Relaxed structures: Sr2AlNbO6

In Sr2AlNbO6, one Nb atom in 4 was replaced by Zr, Hf or Ta. All runs used one cell of 40 atoms, in which the atoms and the lattice relaxed.

Sr2AlNbO6 (Fm-3m), relaxed in PBEsol:
{"group": "Fm-3m", "cell": {"a": 7.765}, "sites": [["Al", "4a", 0, 0, 0], ["Nb", "4b", 0, 0, 0.5], ["O", "24e", 0, 0, 0.2456], ["Sr", "8c", 0.25, 0.25, 0.25]]}

Zr substituting for Nb in Sr2AlNbO6 (Fm-3m), 1 in 4, spin-polarized, relaxed in PBEsol:
40
Lattice="-7.8036 0 0 0 0 7.801 0 7.8011 0" pbc="T T T"
O -7.803 1.913 0.045
O -3.901 5.826 0.056
O -3.899 3.836 1.84
O -7.801 7.747 1.908
O -3.899 0.06 1.966
Sr -5.842 1.956 1.951
Sr -1.956 1.956 1.951
O -7.801 3.95 1.966
Sr -5.842 5.841 1.952
Sr -1.956 5.841 1.952
O -7.798 1.97 3.842
O -3.896 5.952 3.831
O -1.97 0 3.894
Al -7.801 3.898 3.894
O -5.954 3.901 3.894
Zr -3.899 3.898 3.894
O -1.844 3.896 3.894
O 0 5.826 3.945
Nb -7.801 7.799 3.894
O -5.828 7.796 3.894
Al -3.899 7.799 3.894
O -3.902 1.844 3.956
Sr -5.842 1.955 5.836
Sr -1.956 1.955 5.836
O -7.801 3.847 5.822
Sr -5.842 5.84 5.837
Sr -1.956 5.84 5.837
O -3.899 7.737 5.822
O -7.801 0.05 5.88
O -3.899 3.961 5.948
O -3.897 1.97 7.732
O -7.799 5.884 7.743
O -5.885 0 7.795
Nb -7.801 3.898 7.794
O -5.828 3.896 7.794
Al -3.899 3.898 7.794
O -1.971 3.9 7.795
Al -7.801 7.799 7.794
Nb -3.899 7.799 7.794
O -1.913 7.797 7.794

Hf substituting for Nb in Sr2AlNbO6 (Fm-3m), 1 in 4, spin-polarized, relaxed in PBEsol:
{"group": "Pm-3m", "cell": {"a": 7.796}, "sites": [["Al", "1a", 0, 0, 0], ["Al", "3c", 0, 0.5, 0.5], ["Hf", "1b", 0.5, 0.5, 0.5], ["Nb", "3d", 0, 0, 0.5], ["O", "6e", 0, 0, 0.2455], ["O", "6f", 0.2376, 0.5, 0.5], ["O", "12h", 0, 0.253, 0.5], ["Sr", "8g", 0.2512, 0.2512, 0.2512]]}

Hf substituting for Nb in Sr2AlNbO6 (Fm-3m), 1 in 4, spin-polarized, relaxed in r2SCAN:
{"group": "Pm-3m", "cell": {"a": 7.818}, "sites": [["Al", "1a", 0, 0, 0], ["Al", "3c", 0, 0.5, 0.5], ["Hf", "1b", 0.5, 0.5, 0.5], ["Nb", "3d", 0, 0, 0.5], ["O", "6e", 0, 0, 0.2454], ["O", "6f", 0.2374, 0.5, 0.5], ["O", "12h", 0, 0.253, 0.5], ["Sr", "8g", 0.2512, 0.2512, 0.2512]]}

Ta substituting for Nb in Sr2AlNbO6 (Fm-3m), 1 in 4, relaxed in PBEsol:
{"group": "Pm-3m", "cell": {"a": 7.766}, "sites": [["Al", "1a", 0, 0, 0], ["Al", "3c", 0, 0.5, 0.5], ["Nb", "3d", 0, 0, 0.5], ["O", "6e", 0, 0, 0.2455], ["O", "6f", 0.2455, 0.5, 0.5], ["O", "12h", 0, 0.2544, 0.5], ["Sr", "8g", 0.2497, 0.2497, 0.2497], ["Ta", "1b", 0.5, 0.5, 0.5]]}

Ta substituting for Nb in Sr2AlNbO6 (Fm-3m), 1 in 4, relaxed in r2SCAN:
{"group": "Pm-3m", "cell": {"a": 7.787}, "sites": [["Al", "1a", 0, 0, 0], ["Al", "3c", 0, 0.5, 0.5], ["Nb", "3d", 0, 0, 0.5], ["O", "6e", 0, 0, 0.2455], ["O", "6f", 0.2457, 0.5, 0.5], ["O", "12h", 0, 0.2545, 0.5], ["Sr", "8g", 0.2498, 0.2498, 0.2498], ["Ta", "1b", 0.5, 0.5, 0.5]]}
